Relaxed surfaces of Ca5NaNb6O19 (Cmc21)

Miller indices refer to the conventional cell with roughly a = 4.0 Å, b = 70.9 Å, c = 5.5 Å. A slab's termination, or an adsorbate's site, needn't be the most stable one. Unless it was free, the lattice is the bulk crystal's, which may come from another functional.

A (172) slab (50 Ca, 10 Na, 60 Nb and 190 O atoms), relaxed in r2SCAN with the first 152 atoms held:
310
Lattice="9.6935 0 0 1.779 36.3136 0 0 0 28.9546" pbc="T T F"
O 1.258 5.706 11.844
O 8.337 6.736 11.791
Ca 3.458 6.914 11.783
O 0.882 8.496 11.912
Nb 9.954 12.54 11.897
O 9.417 16.309 11.947
O 4.481 16.853 11.936
O 1.958 17.99 12.043
O 9.027 19.279 12.033
Ca 6.542 19.653 12.026
Nb 10.024 28.742 12.04
O 4.162 19.715 12.104
O 8.444 23.255 12.06
Ca 6.805 34.375 12.124
O 1.991 34.533 12.208
Nb 1.847 3.83 12.296
O 3.487 9.414 12.387
O 1.274 24.33 12.449
Ca 8.445 9.74 12.625
Nb 5.15 15.236 12.565
O 10.662 26.993 12.593
O 2.432 1.951 12.741
O 6.21 24.817 12.69
Ca 8.525 25.56 12.696
O 3.596 25.915 12.655
O 5.803 27.631 12.718
Nb 5.216 31.493 12.714
O 4.606 35.442 12.694
Ca 0.214 0.841 12.798
O 5.053 0.892 12.798
O 7.278 2.638 12.895
Nb 6.691 6.543 12.9
O 6.118 10.406 12.917
O 1.196 11.006 12.939
Nb 6.686 22.808 12.946
O 9.465 36.131 12.867
O 8.347 12.166 13.023
Na 3.455 12.409 13.01
O 5.733 13.257 12.984
Nb 9.894 18.017 13.035
O 0.898 13.887 13.143
Na 3.525 28.386 13.102
O 8.417 28.601 13.218
Nb 10.039 34.235 13.293
O 0.206 3.571 13.398
Ca 5.061 3.617 13.419
Nb 1.868 9.269 13.546
Ca 9.75 21.263 13.549
O 7.37 21.174 13.593
O 10.959 29.686 13.637
O 3.526 14.835 13.659
O 2.541 21.598 13.715
Nb 1.943 25.523 13.707
Ca 8.455 15.139 13.848
O 3.557 31.361 13.817
O 10.646 32.394 13.779
Nb 3.416 0.632 13.904
O 2.84 4.514 13.919
O 2.419 7.331 13.928
O 6.188 30.238 13.873
Ca 8.515 30.964 13.893
O 5.767 33.083 13.886
O 5.059 6.24 14.004
Ca 9.873 6.419 13.996
O 7.674 5.21 14.057
O 7.298 8.001 14.125
Nb 6.676 12.045 14.11
O 1.203 16.357 14.149
O 6.14 15.814 14.159
O 5.749 18.783 14.246
Ca 3.264 19.157 14.239
O 8.374 17.494 14.256
O 10.578 19.219 14.317
O 5.166 22.76 14.273
Nb 6.746 28.247 14.253
Ca 3.528 33.879 14.337
O 8.407 34.037 14.421
Nb 8.262 3.334 14.509
O 9.903 8.918 14.6
O 7.689 23.834 14.662
Ca 5.167 9.245 14.837
Nb 1.872 14.741 14.778
O 7.384 26.498 14.806
O 2.932 24.321 14.903
Ca 5.247 25.064 14.909
O 10.012 25.42 14.868
O 2.525 27.135 14.931
Nb 1.938 30.997 14.927
O 11.021 34.946 14.907
Ca 6.63 0.346 15.011
O 1.775 0.396 15.011
O 8.847 1.455 14.954
O 4 2.142 15.108
Nb 3.414 6.047 15.113
O 2.84 9.91 15.13
O 6.187 35.635 15.08
O 7.611 10.51 15.152
O 5.069 11.67 15.236
Na 9.87 11.914 15.223
O 2.455 12.761 15.197
Nb 6.616 17.521 15.248
Nb 3.409 22.312 15.159
Na 9.94 27.89 15.315
O 7.314 13.391 15.356
O 5.139 28.105 15.431
Nb 6.762 33.739 15.506
Ca 1.783 3.121 15.632
O 6.622 3.076 15.611
Nb 8.284 8.774 15.759
O 4.092 20.678 15.806
Ca 6.472 20.768 15.762
O 7.681 29.19 15.85
O 9.942 14.339 15.872
O 8.957 21.103 15.927
Nb 8.358 25.028 15.92
O 9.973 30.865 16.029
O 7.368 31.898 15.992
Nb 0.138 0.137 16.116
O 9.255 4.018 16.132
O 8.835 6.835 16.141
Ca 5.177 14.644 16.061
O 2.911 29.743 16.086
Ca 5.237 30.469 16.105
O 2.489 32.588 16.099
O 1.781 5.745 16.217
Ca 6.595 5.923 16.209
O 4.396 4.715 16.27
O 4.02 7.505 16.338
Nb 3.398 11.549 16.323
O 2.862 15.318 16.372
O 7.619 15.861 16.362
O 5.096 16.999 16.469
O 2.471 18.288 16.459
O 7.3 18.723 16.53
Ca 9.68 18.661 16.452
O 1.888 22.264 16.486
Nb 3.468 27.751 16.466
Ca 9.943 33.384 16.55
O 5.129 33.541 16.633
Nb 4.985 2.839 16.722
O 6.625 8.423 16.812
O 4.411 23.339 16.874
Nb 8.288 14.245 16.991
O 4.106 26.002 17.019
Ca 1.889 8.749 17.05
O 9.347 23.825 17.116
Ca 1.969 24.568 17.122
O 6.734 24.924 17.081
O 8.94 26.64 17.143
Nb 8.354 30.501 17.14
O 7.744 34.451 17.12
O 5.569 0.96 17.167
O 1.604 16.446 6.911
O 8.177 26.715 7.818
O 2.833 13.898 8.228
Nb 2.198 15.768 8.376
O 0.628 10.38 8.533
O 8.976 0.171 8.634
Na 10.204 12.699 8.63
O 5.338 5.422 8.953
O 8.685 7.683 8.966
O 7.771 16.237 9.027
O 8.792 32.578 9.162
Nb 8.832 9.656 9.354
O 3.343 16.882 9.416
O 9.377 22.078 9.358
Ca 6.518 7.24 9.543
Nb 8.504 26.565 9.505
Nb 0.173 1.335 9.634
O 0.823 15.494 9.63
O 7.208 30.153 9.572
Ca 5.652 16.458 9.694
O 2.387 33.717 9.669
Ca 9.853 34.464 9.666
Nb 3.582 13.004 9.776
O 2.656 19.836 9.834
Na 5.259 29.046 9.798
O 6.769 9.613 10.035
Ca 10.133 20.091 10.047
O 5.446 18.594 10.133
O 9.663 25.159 10.1
O 4.292 26.58 10.148
Nb 5.241 4.145 10.239
O 2.157 23.514 10.159
O 5.26 34.86 10.227
O 5.494 2.259 10.296
O 4.388 11.275 10.356
Nb 8.592 15.441 10.415
O 9.238 28.071 10.372
Nb 8.102 31.438 10.382
Ca 1.937 10.162 10.544
O 8.894 13.538 10.493
O 1.408 0.25 10.553
Nb 9.761 7.353 10.571
Nb 10.064 23.132 10.647
Ca 2.203 25.756 10.597
O 7.033 26.245 10.635
O 7.983 35.911 10.569
Ca 3.679 0.708 10.674
O 0.889 3.089 10.723
O 1.937 12.59 10.704
Nb 3.657 18.603 10.747
O 8.4 1.672 10.847
O 9.199 10.881 10.831
O 4.225 14.383 10.845
Nb 3.547 34.444 10.858
Na 6.862 12.57 10.996
Nb 5.214 9.73 11.233
O 1.926 29.152 11.197
Ca 8.513 4.042 11.447
O 3.663 4.246 11.388
O 6.878 15.329 11.446
Ca 3.278 21.819 11.402
Nb 6.699 1.009 11.59
O 10.68 21.557 11.557
O 5.707 22.057 11.602
Nb 5.306 26.186 11.61
O 4.527 30.267 11.562
O 9.407 30.693 11.622
Ca 2.204 31.332 11.597
O 6.204 4.964 11.719
O 5.651 7.742 11.651
O 6.81 32.108 11.677
Ca 2.1 15.738 11.792
O 4.044 32.867 11.791
O 9.086 33.655 11.793
O 9.867 36.183 17.039
O 9.275 9.417 17.239
O 0.648 1.573 17.256
O 4.418 10.069 17.262
Na 6.597 27.263 17.319
O 2.896 35.185 17.34
Nb 9.876 5.627 17.444
O 1.835 10.987 17.435
Nb 3.375 17.078 17.402
Nb 9.703 21.828 17.412
Ca 5.222 36.3 17.436
O 3.202 2.45 17.471
O 8.951 12.361 17.497
O 3.914 12.916 17.467
O 6.676 13.912 17.825
Ca 3.319 20.362 17.83
O 1.887 27.705 17.824
Nb 3.243 33.25 17.851
Ca 1.93 13.949 17.998
Ca 8.347 2.644 18.109
O 10.647 20.312 18.15
O 5.672 20.577 18.064
Nb 4.984 8.459 18.172
O 4.347 28.725 18.19
O 5.839 3.517 18.265
O 1.271 4.272 18.277
O 8.169 4.993 18.325
Na 5.969 11.769 18.33
Nb 5.082 24.424 18.254
O 9.41 29.317 18.266
Ca 2.094 30.054 18.289
O 9.326 32.137 18.27
O 4.409 31.467 18.415
O 5.543 6.376 18.508
O 0.584 7.067 18.454
O 9.357 17.833 18.463
Ca 6.329 18.39 18.52
Nb 8.403 35.944 18.531
Ca 3.284 5.597 18.616
Ca 6.528 33.22 18.593
Nb 10.015 11.349 18.673
O 9.308 14.935 18.671
O 4.066 18.238 18.684
Nb 9.773 27.202 18.736
O 3.343 7.921 18.85
O 2.212 16.185 18.811
O 7.173 31.06 18.868
Nb 1.902 2.478 19.119
Nb 7.013 21.406 19.094
O 3.504 24.483 19.133
Nb 5.543 29.965 19.072
Ca 8.287 8.501 19.241
O 10.43 25.568 19.183
O 6.765 35.404 19.248
O 2.422 0.678 19.338
O 8.94 22.054 19.299
O 6.302 23.216 19.261
O 5.827 26.157 19.331
O 9.723 34.7 19.341
O 6.062 9.218 19.395
Nb 10.106 16.475 19.407
Ca 8.453 24.308 19.354
Ca 2.08 36.116 19.416
O 7.063 1.155 19.468
Na 3.521 26.726 19.508
Nb 10.662 32.821 19.483
O 1.188 12.623 19.587
Nb 6.8 5.444 19.651
O 2.718 33.794 19.652
O 0.199 2.141 19.801
O 9.23 10.32 19.925
O 7.453 19.759 19.927
O 3.148 3.447 20.094
Ca 9.595 19.531 20.054
Ca 5.218 2.46 20.189
O 6.513 28.906 20.348
Ca 8.741 30.056 20.308
O 10.814 31.125 20.271
Nb 7.213 26.925 20.419
O 9.074 27.852 20.447
O 7.635 6.746 20.504
O 6.222 4.261 20.894
O 9.958 17.299 20.996
O 7.811 25.454 21.22

A (111) slab (40 Ca, 8 Na, 48 Nb and 152 O atoms), relaxed in r2SCAN with the first 102 atoms held:
248
Lattice="6.8046 0 0 1.1674 35.4724 0 0 0 28.747" pbc="T T F"
Nb 4.603 12.633 11.8
O 7.041 26.984 11.757
O 6.567 35.167 11.786
Ca 1.338 12.814 11.907
O 1.223 15.203 11.933
O 5.382 5.199 12.024
O 7.13 32.387 12.067
O 4.625 20.339 12.167
O 5.981 2.431 12.331
O 5.433 10.768 12.315
Nb 1.201 22.911 12.268
Ca 4.74 22.72 12.359
O 4.587 25.804 12.389
Nb 1.195 28.513 12.52
O 5.982 7.956 12.584
O 5.456 16.43 12.59
Ca 4.727 28.251 12.601
O 4.573 31.367 12.632
O 2.053 19.058 12.71
Nb 1.164 34.089 12.751
Ca 4.575 34.051 12.756
O 3.397 1.371 12.876
O 6.012 13.498 12.859
Nb 6.798 4.16 13.002
Ca 3.359 4.279 12.98
O 2.03 24.722 12.951
O 3.401 6.846 13.128
Nb 6.776 9.788 13.242
Na 3.355 9.904 13.234
O 2.61 21.953 13.244
O 1.979 30.293 13.168
O 0.83 0.324 13.432
O 3.457 12.407 13.422
Nb 6.692 15.378 13.436
Ca 3.084 16.759 13.35
Ca 6.486 18.661 13.437
O 2.58 27.497 13.475
Nb 3.289 20.028 13.648
O 0.857 5.82 13.702
O 2.578 33.022 13.726
O 6.859 22.988 13.904
Na 6.757 25.498 13.945
O 1.393 3.067 13.964
O 0.88 11.342 13.971
Nb 3.374 25.613 13.964
O 1.304 8.476 14.147
O 6.803 28.553 14.117
O 0.861 16.798 14.205
Ca 6.761 31.123 14.204
Nb 3.396 31.24 14.236
O 4.263 18.545 14.285
O 1.315 13.956 14.404
O 6.799 34.028 14.364
Nb 2.232 1.31 14.491
Ca 5.643 1.347 14.499
O 4.283 23.999 14.548
O 5.64 4.032 14.62
O 4.718 21.357 14.742
Nb 2.263 6.884 14.768
O 4.26 29.523 14.783
Ca 5.795 7.138 14.873
O 5.655 9.594 14.884
Nb 2.268 12.486 15.027
O 4.707 26.837 14.984
O 4.232 35.02 15.013
Ca 5.808 12.667 15.135
O 5.693 15.056 15.16
O 3.047 5.052 15.252
O 4.795 32.24 15.294
O 2.291 20.192 15.394
O 3.098 10.62 15.542
Nb 5.671 22.763 15.495
O 3.646 2.284 15.559
Ca 2.406 22.573 15.586
O 2.252 25.657 15.616
Nb 5.665 28.366 15.747
O 3.647 7.808 15.811
O 3.121 16.283 15.817
Ca 2.392 28.104 15.829
O 6.523 18.911 15.937
O 2.238 31.219 15.859
Ca 2.241 33.904 15.983
Nb 5.634 33.942 15.979
O 1.062 1.224 16.103
O 3.678 13.351 16.086
Nb 4.464 4.012 16.229
Ca 1.024 4.132 16.208
O 6.5 24.574 16.178
O 1.066 6.699 16.355
O 6.449 30.146 16.395
Nb 4.442 9.641 16.47
Na 1.02 9.757 16.461
O 7.08 21.806 16.471
O 1.122 12.26 16.649
Ca 0.749 16.612 16.577
O 5.3 0.177 16.659
Nb 4.357 15.231 16.663
Ca 4.151 18.514 16.664
O 7.05 27.35 16.702
O 5.327 5.673 16.929
Nb 0.954 19.881 16.875
O 7.048 32.875 16.953
O 6.14 2.284 7.117
O 5.826 7.299 7.146
O 5.806 12.973 7.504
O 2.384 22.946 7.941
Ca 4.185 1.469 7.956
O 2.308 2.716 8.095
O 2.319 28.639 8.127
O 5.142 34.631 8.158
Nb 0.612 1.839 8.31
Ca 3.812 7.154 8.399
O 3.951 4.817 8.528
Nb 6.984 6.958 8.455
O 0.877 5.208 8.633
O 3.854 9.563 8.682
Nb 7.047 12.519 8.715
O 2.148 35.456 8.657
O 1.029 10.807 8.767
Ca 3.897 13.35 8.778
O 2.622 32.889 8.882
O 1.586 8.085 9.038
O 3.687 15.523 8.97
Ca 7.193 33.75 9.081
O 1.58 13.741 9.242
O 7.096 20.292 9.195
Ca 7.291 22.473 9.196
Nb 3.621 23.276 9.194
O 7.16 26.129 9.329
O 0.888 16.696 9.45
Ca 7.209 28.443 9.399
Nb 3.574 28.837 9.393
Nb 3.726 34.263 9.37
O 4.335 25.004 9.504
Nb 2.452 4.221 9.578
O 4.293 19.081 9.561
O 4.983 22.04 9.613
O 7.132 31.393 9.583
O 5.84 1.657 9.685
Ca 5.747 4.191 9.873
O 5.763 7.034 9.896
Nb 2.512 9.875 9.878
O 4.279 30.547 9.861
O 4.97 27.659 9.993
O 3.101 0.613 10.246
Na 5.748 9.817 10.18
O 5.94 12.538 10.221
Nb 2.207 15.667 10.16
Ca 5.253 16.887 10.192
Ca 1.855 18.824 10.284
Nb 5.614 20.039 10.364
O 5.011 33.177 10.468
O 3.022 5.982 10.609
O 3.187 11.505 10.626
Nb 5.872 25.793 10.606
O 3.68 3.187 10.735
O 2.503 23.105 10.685
Na 2.293 25.79 10.859
O 2.388 28.63 10.865
Nb 5.804 31.374 10.928
Ca 2.35 31.646 10.877
O 3.511 8.612 11.082
O 3.603 14.031 11.122
O 3.099 17.017 11.09
O 6.503 18.607 11.163
O 6.587 24.128 11.22
O 2.523 34.151 11.233
Nb 4.592 1.398 11.255
Ca 1.251 1.525 11.433
O 1.162 4.12 11.367
O 1.104 9.726 11.523
O 6.987 21.582 11.478
Nb 4.542 6.979 11.585
O 6.501 29.61 11.555
Ca 1.374 7.329 11.728
Na 4.349 25.295 16.992
O 5.996 3.033 17.129
O 5.381 11.272 17.129
Nb 1.076 25.428 17.145
O 4.643 22.955 17.209
O 4.364 28.385 17.268
Ca 4.29 30.821 17.259
O 5.779 8.384 17.412
O 5.283 16.648 17.524
O 1.902 18.346 17.482
O 4.326 33.963 17.454
O 5.937 13.971 17.603
O 2.073 23.834 17.642
Nb 7.769 31.186 17.625
Nb 6.738 1.184 17.807
O 2.602 21.098 17.776
O 3.257 4.076 17.889
Ca 3.396 6.75 17.884
Ca 3.331 0.84 17.991
Nb 6.579 6.754 18.139
O 3.15 9.684 18.14
Ca 3.255 12.295 18.089
O 2.391 26.68 18.174
O 1.871 29.451 18.181
O 3.284 14.81 18.315
O 1.887 34.972 18.265
Nb 6.507 12.396 18.38
O 2.627 32.054 18.383
Ca 6.751 22.517 18.641
O 7.024 20.175 18.723
O 1.454 2.096 18.825
O 0.664 4.939 18.799
Nb 3.246 22.483 18.802
O 6.737 25.177 18.905
O 5.379 1.449 19.094
O 1.41 7.57 19.096
Nb 3.374 28.079 19.069
Ca 7.048 28.074 19.132
Ca 6.751 34.122 19.142
O 0.484 10.524 19.217
Ca 5.313 3.917 19.341
O 5.205 6.425 19.349
O 0.816 16.203 19.296
Nb 2.111 3.788 19.416
Nb 3.67 33.432 19.388
Nb 1.914 9.376 19.543
O 1.318 13.136 19.49
O 4.199 29.848 19.516
O 5.101 12.284 19.561
O 7.268 31.984 19.607
Nb 2.043 14.91 19.714
Ca 1.584 18.453 19.731
O 3.814 18.472 19.654
Nb 5.29 19.63 19.716
O 4.767 21.553 19.652
Ca 5.122 16.514 19.838
O 4.67 34.909 19.849
O 4.002 24.248 19.899
O 4.938 27.162 19.879
O 1.845 22.532 19.987
Nb 5.639 31.031 20.139
Nb 5.445 25.337 20.271
Na 5.052 10.217 20.456
O 2.223 28.166 20.493
Ca 2.157 30.566 20.494
O 3.409 3.916 20.647
O 6.317 18.334 20.576
O 6.745 29.706 20.772
O 4.076 32.175 20.797
O 2.876 9.629 21.007
O 3.162 15.506 20.985
Na 1.777 24.481 21.083
O 6.377 25.005 21.736

A (171) slab (40 Ca, 8 Na, 48 Nb and 152 O atoms), relaxed in r2SCAN with the first 92 atoms held:
248
Lattice="6.8046 0 0 1.3669 37.1957 0 0 0 27.3882" pbc="T T F"
Nb 4.956 22.543 11.432
O 6.362 3.108 11.46
O 2.889 27.663 11.499
Na 7.356 33.164 11.48
Nb 3.973 33.27 11.528
O 3.178 35.216 11.547
O 3.805 1.976 11.74
Ca 1.348 23.898 11.709
O 7.122 26.285 11.689
O 4.881 31.559 11.672
O 4.127 9.537 11.816
O 1.911 14.616 11.756
O 5.799 5.866 11.913
Ca 1.572 7.737 11.884
Nb 4.966 7.703 11.867
O 1.211 0.8 11.978
O 6.135 13.403 11.992
O 6.384 20.917 11.997
O 1.362 17.401 12.227
Nb 7.337 19.336 12.216
O 3.591 12.263 12.279
Ca 4.75 25.713 12.288
Ca 3.004 29.913 12.303
Nb 6.269 30.12 12.265
Ca 4.072 19.483 12.367
O 7.402 36.068 12.442
O 5.929 23.713 12.545
Ca 3.807 4.536 12.559
Nb 0.396 4.574 12.564
O 1.57 10.298 12.7
Nb 1.553 26.978 12.847
O 5.305 34.186 12.832
Nb 2.706 16.214 12.868
Na 6.089 16.328 12.89
O 3.957 21.783 13.013
O 7.679 28.941 12.959
O 2.527 25.379 13.076
O 2.851 32.882 13.135
Ca 5.993 1.331 13.194
O 1.81 3.29 13.227
O 6.38 8.366 13.151
Nb 2.628 1.436 13.256
O 4.858 36.831 13.337
O 3.796 7.201 13.401
O 4.038 14.712 13.4
O 7.099 31.691 13.396
O 1.942 19.896 13.463
O 5.781 11.118 13.575
Nb 4.996 13.013 13.585
O 1.229 6.045 13.665
O 6.191 18.696 13.723
Ca 1.724 13.23 13.752
O 5.123 29.769 13.865
O 3.614 17.525 13.976
O 1.385 22.797 13.967
Ca 2.991 35.189 13.977
Nb 6.264 35.464 13.966
O 6.031 4.094 14.105
Nb 0.393 9.86 14.248
O 2.982 27.975 14.249
Ca 3.758 9.981 14.259
O 1.584 15.599 14.402
O 4.027 2.126 14.538
Nb 2.621 21.561 14.51
O 7.359 26.681 14.576
Na 5.021 32.182 14.558
Nb 1.638 32.288 14.606
O 7.648 34.234 14.624
O 2.547 30.577 14.749
O 1.47 0.994 14.817
O 6.381 13.634 14.833
Ca 5.818 22.916 14.786
O 4.787 25.303 14.766
Nb 2.631 6.721 14.944
O 1.792 8.555 14.893
O 3.464 4.884 14.99
Ca 6.042 6.755 14.962
O 3.8 12.421 15.069
O 4.049 19.935 15.075
O 7.048 37.014 15.056
O 5.832 16.419 15.305
Nb 5.002 18.354 15.293
Nb 3.935 29.138 15.343
O 1.256 11.281 15.357
Ca 1.737 18.501 15.444
Ca 2.415 24.731 15.365
Ca 7.474 28.931 15.381
O 5.067 35.086 15.519
Ca 1.472 3.554 15.636
Nb 4.866 3.592 15.642
O 3.595 22.731 15.622
O 6.04 9.316 15.777
Na 4.117 32.576 6.288
O 6.934 23.529 6.968
O 5.752 33.711 7.074
O 6.059 36.549 7.364
O 0.589 10.82 7.943
Ca 6.39 0.595 8.024
O 5.421 9.385 7.953
Ca 6.265 15.291 7.959
O 7.537 31.13 8.103
O 3.628 31.523 8.078
Nb 3.04 0.006 8.156
O 0.923 20.877 8.242
O 4.18 6.244 8.308
Nb 5.524 11.404 8.339
Ca 2.147 12.307 8.297
O 6.281 17.565 8.485
Nb 7.552 22.93 8.473
Nb 5.97 34.786 8.464
O 1.616 4.399 8.552
O 2.743 22.506 8.569
O 5.328 28.388 8.61
O 2.587 26.975 8.712
O 6.269 2.751 8.768
O 1.45 7.163 8.848
Nb 7.129 8.936 8.795
O 1.435 14.397 8.823
O 4.232 15.72 8.776
O 3.559 1.716 8.892
Ca 3.68 8.453 8.901
Ca 3.426 24.723 8.957
Ca 6.161 5.245 9.06
O 5.881 13.131 9.122
O 3.613 18.681 9.116
Nb 2.638 20.579 9.149
Ca 5.577 30.598 9.143
O 1.446 0.007 9.25
Nb 2.183 31.221 9.171
Nb 2.711 5.638 9.33
Ca 6.049 20.079 9.403
Ca 7.07 26.739 9.422
O 3.924 11.251 9.471
O 1.193 24.542 9.45
Nb 4.814 17.292 9.641
O 7.541 35.364 9.603
Nb 3.911 27.817 9.69
Na 1.48 17.31 9.838
O 6.1 22.569 9.801
O 3.046 29.683 9.888
Ca 1.55 2.584 10.023
O 4.854 26.163 10.034
Nb 4.96 2.446 10.147
O 4.105 4.233 10.108
O 1.822 9.496 10.051
O 5.204 33.963 10.068
O 6.141 8.17 10.313
O 5.755 0.632 10.371
O 6.286 15.591 10.392
O 4.062 20.946 10.421
O 2.52 32.743 10.367
O 1.375 12.181 10.5
Nb 0.579 14.039 10.513
O 1.514 19.627 10.54
O 3.473 7.082 10.748
Ca 4.17 14.316 10.665
O 7.416 30.756 10.81
Nb 1.778 36.453 10.879
O 5.782 18.465 11.034
O 3.663 23.792 11.023
O 1.657 5.12 11.111
Ca 5.306 36.246 11.114
Nb 2.768 10.855 11.165
O 5.28 28.939 11.223
Ca 6.291 10.871 11.334
O 3.806 16.588 11.298
Nb 6.004 26.046 15.795
O 3.002 33.312 15.765
Nb 7.217 15.286 15.938
Na 3.647 15.47 15.904
O 1.545 20.765 15.903
Ca 3.629 0.22 16.002
O 5.445 27.914 16.03
O 7.075 24.538 16.099
O 7.309 31.89 16.083
O 4.071 7.419 16.166
O 6.121 2.242 16.363
O 1.451 6.023 16.398
Ca 5.943 11.801 16.427
O 1.836 13.801 16.404
O 4.82 30.537 16.374
Nb 0.4 0.524 16.458
O 6.359 18.919 16.482
O 5.682 5.105 16.58
Nb 2.594 12.024 16.646
O 2.832 36.071 16.565
O 3.638 10.286 16.715
O 3.78 17.667 16.729
O 1.386 16.517 16.928
O 2.834 28.474 16.949
O 6.094 22.169 16.972
Ca 7.362 33.898 17.139
Nb 3.862 34.297 17.111
O 3.641 3.249 17.284
Nb 4.847 8.808 17.415
O 5.197 33.095 17.546
O 6.174 14.616 17.6
O 5.205 25.75 17.606
Nb 7.303 20.836 17.653
O 2.397 24.745 17.702
O 7.172 29.431 17.663
O 7.008 36.652 17.684
O 4.128 12.713 17.847
Nb 6.139 31.13 17.885
O 1.028 3.752 18.017
O 6.36 7.54 17.967
Ca 4.079 21.701 18.012
Nb 0.281 5.64 18.127
Ca 3.741 5.857 18.104
O 1.747 19.189 18.09
O 1.253 11.879 18.229
Nb 2.299 2.196 18.325
Ca 7.006 23.937 18.259
O 5.78 10.355 18.439
O 2.492 34.079 18.367
Nb 2.641 17.571 18.534
O 1.591 22.043 18.513
Ca 5.282 28.208 18.479
O 0.759 1.037 18.558
Ca 5.768 2.823 18.64
Nb 1.8 28.258 18.645
O 3.665 8.194 18.701
Ca 6.157 18.08 18.725
Nb 3.801 25.224 18.712
Nb 4.884 14.07 18.829
O 5.932 20.315 18.81
O 7.328 32.189 18.759
O 4.53 35.691 18.802
Na 1.401 14.695 18.887
O 3.596 15.34 18.897
O 7.248 27.027 18.901
O 4.998 30.412 19.106
O 5.651 5.004 19.177
O 1.693 6.208 19.201
Ca 1.492 8.415 19.161
Nb 5.954 36.808 19.212
Na 2.71 31.515 19.276
Ca 2.291 36.052 19.336
O 3.95 1.415 19.37
O 4.623 23.705 19.354
O 3.399 26.954 19.389
O 1.231 16.892 19.527
Nb 6.858 11.378 19.568
O 4.048 17.993 19.562
O 2.02 29.438 19.915
O 5.967 13.048 20.131
O 7.128 36.279 20.471
O 0.906 10.173 20.574
